Relaxed structures from a DFT study of interstitial O near the interface of SiO2 on Si3N4

They can include metastable forms and reference structures, such as a clean host or a free molecule. Learned potentials proposed many of the starting structures, and made any amorphous part.

A periodic cell (H11N81O76Si97, charge +1, net moment 1 μB), relaxed in r2SCAN:
265
Lattice="11.3 0 0 0 11.3 0 0.0291 0.0511 25.4063" pbc="T T T"
O 6.31 10.135 0.136
Si 6.882 8.617 0.247
N 1.8 6.461 0.307
Si 3.218 9.73 0.306
O 10.52 10.586 0.325
O 8.993 5.903 0.374
N 10.726 7.861 0.431
Si 9.638 2.235 0.658
O 4.986 5.926 0.793
N 4.191 8.363 0.813
O 11.088 2.932 0.924
N 1.677 9.265 0.86
Si 1.159 2 1.041
Si 6.119 4.803 1.069
N 3.781 11.142 1.092
N 8.3 3.079 1.243
Si 3.487 3.813 1.289
Si 5.513 10.902 1.276
Si 10.018 6.61 1.404
N 6.264 1.032 1.603
O 2.566 2.523 1.652
N 5.092 3.506 1.709
N 9.269 0.861 1.822
N 6.642 7.958 1.835
Si 1.539 6.114 1.921
Si 10.627 11.116 1.883
Si 7.776 1.584 2.045
N 11.217 5.496 1.976
N 0.684 0.873 2.212
N 2.725 4.948 2.301
N 7.113 5.275 2.419
Si 5.041 8.406 2.367
Si 1.311 9.18 2.552
Si 5.523 2.152 2.711
Si 8.041 3.881 2.746
N 5.218 10.043 2.8
Si 7.413 6.912 2.946
N 9.168 7.078 2.916
H 10.278 9.039 2.944
N 10.991 9.757 2.854
Si 3.77 11.005 2.881
N 1.5 7.525 3.029
N 7.087 2.544 3.384
Si 10.992 4.604 3.421
H 3.674 6.837 3.455
N 2.393 10.164 3.5
N 4.322 1.248 3.638
N 0.89 3.416 3.721
N 9.49 3.846 3.681
N 4.426 7.469 3.686
Si 0.711 1.69 3.812
Si 2.402 4.22 3.809
H 9.702 1.769 3.988
N 10.463 1.283 4.432
N 11.2 5.979 4.629
Si 9.69 6.692 4.554
N 6.861 7.324 4.594
N 2.448 5.64 4.702
Si 1.384 6.9 4.657
N 1.959 1.135 4.896
N 3.466 3.502 4.95
Si 3.529 1.845 5.098
Si 5.271 7.183 5.148
Si 1.897 10.707 5.067
H 7.346 2.456 5.183
N 8.514 5.515 5.199
Si 9.038 3.935 5.39
N 0.328 10.408 5.645
Si 10.281 0.321 5.767
N 8.01 2.682 5.935
Si 3.341 4.947 5.92
Si 7.816 6.809 5.946
N 9.287 7.769 5.858
N 4.885 5.649 6.029
N 1.931 7.701 6.116
H 11.022 4.688 6.215
N 3.075 10.153 6.229
N 8.919 10.695 6.276
H 5.535 10.694 6.417
N 10.309 4.016 6.485
N 5.101 8.272 6.537
N 4.138 1.547 6.718
Si 3.396 8.533 6.749
Si 9.305 9.093 6.871
Si 4.267 11.142 6.981
N 10.782 0.872 7.29
N 2.292 5.124 7.336
Si 0.389 10.663 7.334
Si 5.793 5.254 7.45
N 7.018 6.532 7.428
Si 7.439 2.45 7.531
Si 1.894 6.774 7.594
N 6.047 3.524 7.682
N 7.712 9.142 7.747
Si 7.973 10.879 7.749
N 6.778 0.839 7.932
Si 6.337 8.124 7.852
N 10.776 9.341 7.931
Si 4.638 2.558 8.124
Si 10.262 3.665 8.111
N 1.647 0.168 8.181
N 3.179 7.676 8.28
Si 0.552 1.455 8.448
N 0.596 3.125 8.352
N 8.92 2.642 8.464
N 0.565 6.986 8.648
Si 1.934 4.09 8.653
N 4.215 10.808 8.709
N 4.888 5.534 8.862
N 3.239 3.124 8.954
Si 5.654 0.348 9.25
Si 0.364 8.619 9.16
N 8.877 11.128 9.187
N 10.133 4.861 9.345
Si 4.283 7.012 9.439
H 9.182 5.155 9.521
N 5.613 8.132 9.471
Si 2.615 10.935 9.468
Si 9.402 1.424 9.588
H 5.236 4.966 9.627
N 5.055 1.829 9.724
Si 0.103 5.854 9.827
N 1.712 9.495 9.915
N 11.083 1.199 9.988
N 1.563 4.971 10.172
H 9.527 7.194 10.241
N 6.46 10.619 10.308
Si 3.538 2.275 10.454
N 2.402 0.94 10.71
Si 8.052 11.141 10.675
N 10.365 7.09 10.824
N 11.006 8.395 10.759
Si 5.845 9.115 10.86
N 8.438 1.542 10.983
N 3.826 6.503 11.043
Si 2.853 5.048 11.35
Si 0.634 0.763 11.396
Si 1.176 9.046 11.503
N 3.609 3.494 11.698
N 4.436 9.147 11.942
O 7.018 8.712 11.955
N 8.714 10.705 12.23
N 0.909 10.526 12.293
Si 3.755 7.606 12.374
Si 9.086 1.13 12.493
Si 9.79 6.634 12.515
N 1.979 7.873 12.484
N 10.795 1.516 12.608
O 2.338 5.354 12.872
O 11.181 5.901 12.894
O 5.542 4.797 12.973
Si 7.414 9.942 13.005
N 6.077 11.078 13.009
Si 4.482 3.561 13.246
H 10.059 8.872 13.239
Si 1.319 6.51 13.329
Si 4.603 10.261 13.32
N 9.517 8.031 13.411
O 5.407 2.272 13.486
O 3.242 11.135 13.488
O 8.043 1.627 13.655
Si 1.706 10.68 13.817
Si 6.492 1.181 13.913
N 4.588 7.076 13.871
Si 5.941 5.966 14.021
O 7.387 6.79 14.043
Si 0.117 1.818 14.153
O 1.208 3.002 14.194
O 0.889 0.476 14.64
O 3.602 3.702 14.639
Si 8.337 8.013 14.667
O 1.695 9.373 14.738
N 7.571 9.533 14.677
O 1.247 6.803 14.895
N 4.879 9.607 14.909
O 10.245 2.135 15.194
O 6.355 0.626 15.447
Si 2.248 3.239 15.434
O 6.14 5.127 15.402
Si 4.604 7.999 15.354
Si 1.741 8.1 15.721
Si 6.285 10.297 15.656
O 9.067 7.864 16.09
O 2.446 1.824 16.244
O 3.251 7.82 16.206
O 5.816 7.454 16.322
O 1.516 4.304 16.463
Si 10.213 2.021 16.803
O 10.575 5.878 16.81
Si 6.395 5.978 16.762
O 0.844 8.331 17.013
O 8.729 1.555 17.169
O 0.088 1.045 17.309
O 7.91 6.03 17.335
Si 9.345 6.81 17.29
O 6.157 10.05 17.256
Si 1.691 0.948 17.431
Si 0.206 4.683 17.394
O 10.488 3.441 17.483
O 1.963 10.638 17.592
O 5.512 5.24 17.852
Si 1.213 9.338 18.239
O 4.7 2.86 18.356
Si 7.978 1.826 18.569
O 7.297 3.299 18.605
O 9.701 7.505 18.718
Si 5.822 10.832 18.651
O 4.366 0.226 18.757
O 6.821 0.763 18.76
O 2.27 1.681 18.755
Si 5.822 3.956 18.777
O 11.067 9.769 18.824
O 0.589 5.082 18.897
Si 3.845 1.719 19.132
O 2.099 8.47 19.296
Si 9.965 8.858 19.597
O 9.071 1.515 19.71
O 8.533 9.571 19.783
O 6.012 9.879 19.951
O 5.737 4.599 20.247
O 3.835 6.555 20.227
Si 0.74 4.976 20.505
Si 2.518 7.474 20.525
O 3.973 2.168 20.675
O 1.853 3.826 20.731
O 1.309 6.449 20.935
Si 7.354 9.862 20.873
Si 4.834 5.617 21.121
O 10.585 8.737 21.097
Si 8.973 1.004 21.246
O 10.654 4.549 21.289
O 7.667 0.044 21.499
Si 3.144 3.262 21.526
O 10.243 0.072 21.61
O 2.922 8.44 21.768
O 8.948 2.421 22.035
O 3.975 4.567 22.02
O 5.797 6.55 21.992
O 7.261 8.732 22.029
Si 10.842 9.971 22.15
O 1.128 10.268 22.352
Si 10.04 3.554 22.457
O 2.659 2.434 22.801
Si 6.82 7.412 22.884
O 11.276 2.663 22.982
Si 2.195 9.218 22.969
O 8.107 6.497 23.277
O 10.129 9.481 23.508
Si 1.4 2.912 23.662
O 9.341 4.329 23.704
O 1.448 4.596 23.729
O 1.264 8.159 23.778
O 3.684 6.546 23.988
O 3.226 9.84 24.065
Si 8.333 5.367 24.433
N 6.121 7.779 24.404
Si 2.548 5.489 24.542
H 9.557 1.781 24.7
O 1.497 1.849 24.888
O 6.913 4.776 25.007
O 3.37 4.224 25.149
Si 4.702 7.166 25.126
Si 9.968 9.268 25.092
Si 1.077 7.984 25.366
O 8.454 8.882 25.371

A periodic cell (H11N81O76Si97), relaxed in r2SCAN:
265
Lattice="11.3 0 0 0 11.3 0 0.0291 0.0511 25.4063" pbc="T T T"
O 6.312 10.165 0.109
Si 6.878 8.644 0.227
N 1.803 6.492 0.312
Si 3.22 9.762 0.278
O 10.514 10.611 0.288
O 8.967 5.959 0.374
N 10.73 7.883 0.405
Si 9.644 2.279 0.656
O 4.984 5.959 0.79
N 4.192 8.398 0.792
N 1.68 9.293 0.84
O 11.103 2.964 0.899
Si 1.169 2.029 1.033
Si 6.116 4.836 1.08
N 3.788 11.179 1.053
Si 5.521 10.943 1.248
N 8.319 3.128 1.261
Si 3.483 3.851 1.301
Si 10.015 6.647 1.395
N 6.276 1.073 1.578
O 2.568 2.557 1.652
N 5.09 3.544 1.712
N 9.271 0.892 1.794
N 6.635 7.99 1.815
Si 1.533 6.155 1.933
Si 10.627 11.148 1.852
Si 7.786 1.625 2.04
N 11.21 5.528 1.968
N 0.688 0.898 2.189
N 2.718 4.984 2.309
N 7.112 5.309 2.422
Si 5.038 8.448 2.354
Si 1.311 9.213 2.537
Si 5.53 2.184 2.697
Si 8.048 3.919 2.774
N 10.988 9.789 2.818
N 5.22 10.089 2.769
Si 3.768 11.049 2.847
Si 7.406 6.952 2.938
N 9.162 7.133 2.888
H 10.275 9.074 2.927
N 1.487 7.565 3.044
N 7.088 2.571 3.382
Si 10.994 4.632 3.42
H 3.633 6.925 3.462
N 2.397 10.205 3.462
N 4.316 1.292 3.6
N 0.891 3.443 3.716
N 9.507 3.865 3.701
N 4.419 7.52 3.677
Si 0.72 1.711 3.8
Si 2.394 4.266 3.827
H 9.728 1.86 4.049
N 10.475 1.284 4.405
Si 9.674 6.727 4.519
N 11.181 6.01 4.611
N 6.847 7.395 4.571
N 2.437 5.695 4.707
Si 1.357 6.942 4.696
N 1.972 1.155 4.874
N 3.444 3.546 4.97
Si 3.536 1.883 5.072
N 8.458 5.556 5.105
Si 5.263 7.229 5.144
Si 1.919 10.724 5.05
H 7.432 2.47 5.174
Si 9.058 4.019 5.424
N 0.351 10.39 5.608
Si 10.3 0.291 5.722
N 9.29 7.775 5.836
N 8.096 2.705 5.923
Si 3.324 5.011 5.938
Si 7.806 6.848 5.912
N 4.886 5.684 6.006
N 1.867 7.721 6.187
N 3.121 10.148 6.166
N 8.94 10.671 6.237
H 10.901 4.979 6.321
H 5.618 10.709 6.261
N 5.089 8.292 6.545
N 4.216 1.546 6.636
N 10.227 4.277 6.604
Si 3.376 8.537 6.766
Si 9.316 9.08 6.874
Si 4.36 11.132 6.865
N 10.771 0.841 7.243
N 2.29 5.19 7.346
Si 0.391 10.627 7.313
Si 5.817 5.283 7.417
N 7.026 6.563 7.391
Si 7.515 2.488 7.517
N 6.109 3.558 7.615
Si 1.837 6.814 7.718
N 7.717 9.162 7.726
Si 8.013 10.893 7.718
Si 6.348 8.144 7.849
N 6.837 0.868 7.868
N 10.787 9.294 7.913
Si 4.715 2.566 8.033
N 1.687 0.191 8.054
N 0.634 3.141 8.238
Si 10.298 3.778 8.199
Si 0.574 1.473 8.331
N 3.179 7.71 8.301
N 8.988 2.683 8.455
Si 1.985 4.075 8.602
N 4.297 10.824 8.593
N 3.318 3.126 8.845
N 4.924 5.561 8.835
N 0.591 6.975 8.919
Si 5.707 0.379 9.18
N 8.898 11.142 9.17
Si 0.256 8.631 9.276
Si 2.681 10.934 9.316
Si 4.306 7.033 9.427
Si 9.472 1.429 9.545
N 10.24 4.855 9.535
N 5.63 8.164 9.463
N 5.153 1.874 9.647
H 5.291 5.003 9.598
N 1.717 9.578 9.841
N 11.147 1.169 9.881
H 9.393 4.798 10.082
N 1.712 4.851 10.125
Si 0.244 5.755 10.167
N 6.477 10.675 10.282
Si 3.645 2.325 10.364
N 2.567 0.951 10.537
Si 8.066 11.201 10.657
Si 5.861 9.175 10.837
N 8.447 1.613 10.9
N 10.901 8.739 10.86
N 3.847 6.524 11.018
H 8.79 7.106 10.97
Si 0.916 0.89 11.179
Si 2.908 5.043 11.327
Si 1.161 9.281 11.444
N 3.643 3.486 11.692
Si 9.958 7.588 11.721
N 11.149 6.292 11.792
O 7.032 8.803 11.936
N 4.447 9.217 11.895
O 0.466 2.176 12.134
N 0.917 10.781 12.213
Si 3.736 7.68 12.296
N 8.652 10.864 12.265
N 2.011 8.07 12.389
Si 8.928 1.306 12.479
O 2.204 5.451 12.751
N 10.466 2.012 12.851
Si 1.122 6.655 12.904
O 5.529 4.752 12.965
Si 7.395 10.007 13.014
N 6.029 11.118 13.032
Si 4.425 3.571 13.288
N 9.571 8.205 13.274
Si 4.558 10.289 13.309
H 10.152 9.008 13.498
O 3.201 11.161 13.523
O 7.879 1.782 13.635
O 5.246 2.25 13.663
N 4.615 7.098 13.744
Si 1.613 10.867 13.769
Si 5.958 5.997 13.912
O 7.41 6.781 13.864
Si 6.399 1.196 13.977
Si 11.301 2.077 14.302
O 0.99 3.325 14.475
O 0.774 6.943 14.475
Si 8.379 7.967 14.485
O 0.862 0.73 14.561
O 3.492 3.805 14.645
O 1.342 9.539 14.639
N 7.537 9.474 14.652
N 4.815 9.602 14.897
Si 4.46 7.977 15.227
O 6.149 5.219 15.333
O 10.136 2.185 15.385
Si 1.437 8.117 15.405
O 6.362 0.566 15.486
Si 2.189 3.396 15.559
Si 6.257 10.224 15.645
O 2.965 7.746 15.764
O 9.106 7.751 15.912
O 2.366 1.925 16.3
O 5.543 7.45 16.343
O 1.583 4.458 16.677
Si 6.267 6.03 16.723
O 10.436 5.766 16.864
O 0.75 8.288 16.852
Si 10.214 1.999 16.967
Si 9.259 6.816 17.223
O 8.724 1.542 17.301
O 7.759 6.175 17.343
O 6.149 10.006 17.262
O 0.061 0.942 17.351
Si 1.668 0.913 17.421
Si 0.185 4.715 17.517
O 1.965 10.588 17.482
O 10.633 3.36 17.703
O 5.413 5.175 17.754
Si 1.181 9.274 18.083
O 4.645 2.812 18.342
Si 7.911 1.831 18.644
O 7.227 3.299 18.608
O 9.624 7.571 18.626
Si 5.806 10.79 18.649
Si 5.744 3.945 18.731
O 11.068 9.752 18.723
O 4.345 0.174 18.773
O 6.775 0.744 18.808
O 2.238 1.578 18.786
O 0.489 5.248 18.997
Si 3.813 1.667 19.137
O 2.033 8.392 19.178
Si 9.951 8.894 19.526
O 8.986 1.581 19.812
O 8.542 9.642 19.774
O 6.009 9.845 19.958
O 5.675 4.635 20.182
O 3.803 6.592 20.201
Si 2.477 7.503 20.483
Si 0.705 5.031 20.578
O 3.939 2.173 20.665
O 1.812 3.852 20.717
Si 7.354 9.864 20.873
O 1.314 6.482 21.029
O 10.59 8.775 21.028
Si 4.798 5.646 21.086
Si 8.925 1.018 21.323
O 10.629 4.577 21.365
Si 3.113 3.283 21.499
O 10.21 0.091 21.632
O 7.631 11.335 21.551
O 2.889 8.523 21.686
O 3.948 4.59 21.985
O 5.776 6.561 21.965
O 7.287 8.71 22.007
O 8.921 2.421 22.142
Si 10.825 9.979 22.123
O 1.101 10.298 22.351
Si 10.028 3.56 22.519
O 2.65 2.463 22.785
Si 6.811 7.406 22.865
Si 2.186 9.249 22.937
O 11.277 2.67 23.006
O 8.084 6.472 23.257
O 10.122 9.456 23.476
Si 1.406 2.934 23.669
O 1.447 4.618 23.733
O 9.353 4.342 23.77
O 1.284 8.17 23.757
O 3.681 6.567 23.98
O 3.224 9.865 24.033
N 6.119 7.797 24.383
Si 8.319 5.384 24.45
Si 2.544 5.517 24.547
H 9.543 1.826 24.7
O 1.526 1.867 24.886
O 6.901 4.79 25.015
Si 4.7 7.192 25.118
Si 9.967 9.285 25.068
O 3.366 4.255 25.157
Si 1.083 8.011 25.348
O 8.451 8.905 25.35

A periodic cell (H11N81O76Si97), relaxed in r2SCAN:
265
Lattice="11.3 0 0 0 11.3 0 0.0291 0.0511 25.4063" pbc="T T T"
O 6.303 10.148 0.129
Si 6.877 8.631 0.243
N 1.793 6.474 0.301
Si 3.212 9.742 0.303
O 10.515 10.6 0.315
O 8.986 5.925 0.367
N 10.72 7.874 0.424
Si 9.633 2.247 0.649
O 4.982 5.94 0.783
N 4.186 8.376 0.808
O 11.085 2.942 0.905
N 1.671 9.278 0.855
Si 1.155 2.01 1.031
Si 6.115 4.818 1.063
N 3.775 11.154 1.085
N 8.297 3.096 1.231
Si 3.481 3.824 1.278
Si 5.507 10.915 1.27
Si 10.011 6.625 1.405
N 6.259 1.047 1.588
O 2.565 2.53 1.635
N 5.088 3.52 1.695
N 9.261 0.874 1.806
N 6.638 7.971 1.828
Si 1.531 6.127 1.917
Si 10.621 11.131 1.877
Si 7.77 1.601 2.034
N 11.21 5.508 1.968
N 0.679 0.885 2.2
N 2.714 4.954 2.284
N 7.109 5.29 2.409
Si 5.038 8.418 2.365
Si 1.307 9.193 2.551
Si 5.516 2.165 2.7
Si 8.039 3.896 2.739
N 10.985 9.77 2.843
N 5.213 10.057 2.791
Si 7.409 6.927 2.947
N 9.163 7.097 2.91
H 10.272 9.056 2.949
Si 3.764 11.018 2.878
N 1.494 7.538 3.02
N 7.079 2.56 3.366
Si 10.986 4.619 3.419
H 3.662 6.86 3.458
N 2.388 10.177 3.495
N 4.317 1.261 3.623
N 0.883 3.425 3.707
N 9.485 3.857 3.671
N 4.426 7.481 3.68
Si 0.706 1.697 3.81
Si 2.396 4.229 3.799
H 9.702 1.801 4.017
N 10.459 1.274 4.42
N 11.196 5.995 4.617
Si 9.686 6.711 4.556
N 6.855 7.345 4.585
N 2.449 5.655 4.677
Si 1.384 6.914 4.657
N 1.957 1.143 4.885
N 3.462 3.514 4.933
Si 3.526 1.857 5.092
Si 5.267 7.199 5.15
Si 1.895 10.714 5.075
H 7.324 2.483 5.175
N 8.5 5.534 5.174
Si 9.027 3.956 5.384
N 0.329 10.406 5.647
Si 10.279 0.314 5.763
N 7.997 2.702 5.917
Si 3.336 4.965 5.907
Si 7.81 6.825 5.942
N 9.282 7.78 5.858
N 4.884 5.66 6.015
N 1.935 7.713 6.106
H 11.004 4.719 6.206
N 3.085 10.161 6.218
N 8.913 10.693 6.263
H 5.543 10.7 6.404
N 10.298 4.038 6.468
N 5.097 8.285 6.532
N 4.15 1.555 6.695
Si 3.393 8.54 6.752
Si 9.301 9.096 6.892
Si 4.277 11.152 6.97
N 10.77 0.869 7.28
N 2.293 5.138 7.305
Si 0.375 10.658 7.347
Si 5.783 5.269 7.45
N 7.007 6.543 7.415
Si 7.44 2.469 7.521
Si 1.879 6.786 7.596
N 6.045 3.54 7.668
N 7.696 9.157 7.735
Si 7.963 10.893 7.734
N 6.772 0.86 7.919
Si 6.333 8.131 7.855
N 10.759 9.346 7.949
N 1.648 0.189 8.149
Si 4.644 2.567 8.111
Si 10.263 3.697 8.104
N 0.601 3.133 8.292
N 3.178 7.68 8.273
Si 0.551 1.473 8.418
N 8.922 2.655 8.431
Si 1.935 4.098 8.619
N 0.553 6.989 8.625
N 4.217 10.836 8.697
N 3.239 3.124 8.914
N 4.881 5.547 8.864
Si 5.653 0.373 9.249
Si 0.326 8.594 9.197
N 8.877 11.147 9.162
N 10.152 4.861 9.334
Si 2.606 10.96 9.447
H 9.23 5.221 9.54
Si 4.269 7.022 9.451
N 5.605 8.14 9.467
Si 9.404 1.445 9.557
H 5.219 4.968 9.625
N 5.059 1.856 9.726
Si 0.096 5.879 9.857
N 1.708 9.531 9.888
N 11.084 1.222 9.961
N 1.584 4.962 10.098
N 6.47 10.636 10.289
Si 3.528 2.313 10.436
N 2.4 0.974 10.688
Si 8.063 11.16 10.653
N 11.09 8.315 10.816
Si 5.873 9.126 10.847
N 8.434 1.567 10.947
N 10.65 6.932 11.002
N 3.796 6.524 11.059
Si 2.773 5.086 11.338
Si 0.633 0.791 11.374
Si 1.214 9.082 11.489
N 3.578 3.54 11.692
O 7.046 8.742 11.94
N 4.481 9.164 11.93
N 8.727 10.749 12.214
N 0.909 10.569 12.272
Si 3.765 7.647 12.38
Si 9.084 1.18 12.46
N 2.061 8.004 12.542
N 10.792 1.558 12.579
Si 10.333 6.67 12.683
O 2.078 5.396 12.778
O 9.596 5.245 12.945
O 5.542 4.817 12.973
Si 7.433 9.972 12.98
N 6.09 11.111 12.99
H 8.649 5.271 13.114
H 9.936 8.92 13.108
Si 4.465 3.59 13.221
Si 1.214 6.675 13.318
Si 4.623 10.278 13.299
N 9.549 8.021 13.377
O 5.376 2.294 13.492
O 3.249 11.125 13.477
O 8.03 1.693 13.61
Si 1.701 10.699 13.797
Si 6.492 1.216 13.886
N 4.569 7.092 13.889
Si 5.916 5.99 14.027
O 7.363 6.791 14.03
Si 0.104 1.854 14.125
O 1.155 3.071 14.213
O 0.921 0.539 14.603
O 3.567 3.764 14.601
Si 8.365 8.007 14.597
N 7.604 9.543 14.642
O 1.643 9.438 14.786
O 1.382 6.813 14.924
N 4.918 9.633 14.889
O 10.216 2.109 15.17
O 6.396 0.65 15.422
Si 2.231 3.29 15.418
O 6.121 5.144 15.409
Si 4.616 8.039 15.359
Si 6.33 10.317 15.62
Si 1.768 8.143 15.734
O 9.042 7.863 16.058
O 2.452 1.871 16.225
O 5.823 7.479 16.329
O 3.283 7.941 16.252
O 1.529 4.339 16.483
Si 10.21 2.038 16.775
O 10.582 5.915 16.797
Si 6.399 6.004 16.758
O 0.858 8.342 17.032
O 8.735 1.566 17.175
O 6.2 10.087 17.232
O 0.097 1.083 17.298
O 7.914 6.037 17.336
Si 9.338 6.835 17.261
Si 1.699 0.984 17.404
O 10.475 3.472 17.433
Si 0.199 4.711 17.376
O 1.964 10.674 17.59
O 5.524 5.272 17.863
Si 1.22 9.37 18.235
O 4.72 2.882 18.349
Si 7.989 1.849 18.571
O 7.314 3.324 18.612
Si 5.839 10.855 18.622
O 4.38 0.248 18.729
O 2.284 1.71 18.733
O 9.694 7.54 18.692
O 6.828 0.792 18.774
Si 5.837 3.982 18.774
O 11.072 9.802 18.824
O 0.554 5.091 18.894
Si 3.856 1.74 19.11
O 2.102 8.513 19.31
Si 9.965 8.882 19.577
O 9.081 1.537 19.715
O 8.537 9.601 19.775
O 6.015 9.899 19.928
O 3.833 6.573 20.218
O 5.741 4.613 20.25
Si 0.729 4.993 20.494
Si 2.517 7.494 20.517
O 3.97 2.186 20.658
O 1.843 3.843 20.719
O 1.306 6.466 20.919
Si 7.351 9.881 20.857
Si 4.83 5.633 21.113
O 10.576 8.75 21.084
Si 8.972 1.019 21.247
O 10.649 4.568 21.291
O 7.664 0.06 21.496
Si 3.136 3.276 21.508
O 10.24 0.086 21.615
O 2.925 8.444 21.774
O 8.943 2.435 22.04
O 3.965 4.583 22.006
O 5.788 6.567 21.988
O 7.252 8.747 22.012
Si 10.837 9.979 22.141
O 1.125 10.274 22.341
Si 10.036 3.57 22.457
O 2.652 2.449 22.784
Si 6.813 7.431 22.876
O 11.272 2.68 22.976
Si 2.191 9.227 22.966
O 8.1 6.514 23.268
O 10.127 9.487 23.5
Si 1.399 2.927 23.654
O 9.337 4.349 23.7
O 1.445 4.611 23.72
O 1.257 8.171 23.775
O 3.679 6.561 23.982
O 3.22 9.854 24.061
Si 8.328 5.387 24.428
N 6.115 7.796 24.396
Si 2.543 5.505 24.537
H 9.548 1.796 24.689
O 1.498 1.862 24.876
O 6.907 4.794 24.997
O 3.367 4.237 25.136
Si 4.697 7.181 25.121
Si 9.964 9.28 25.087
Si 1.071 7.998 25.364
O 8.447 8.899 25.357
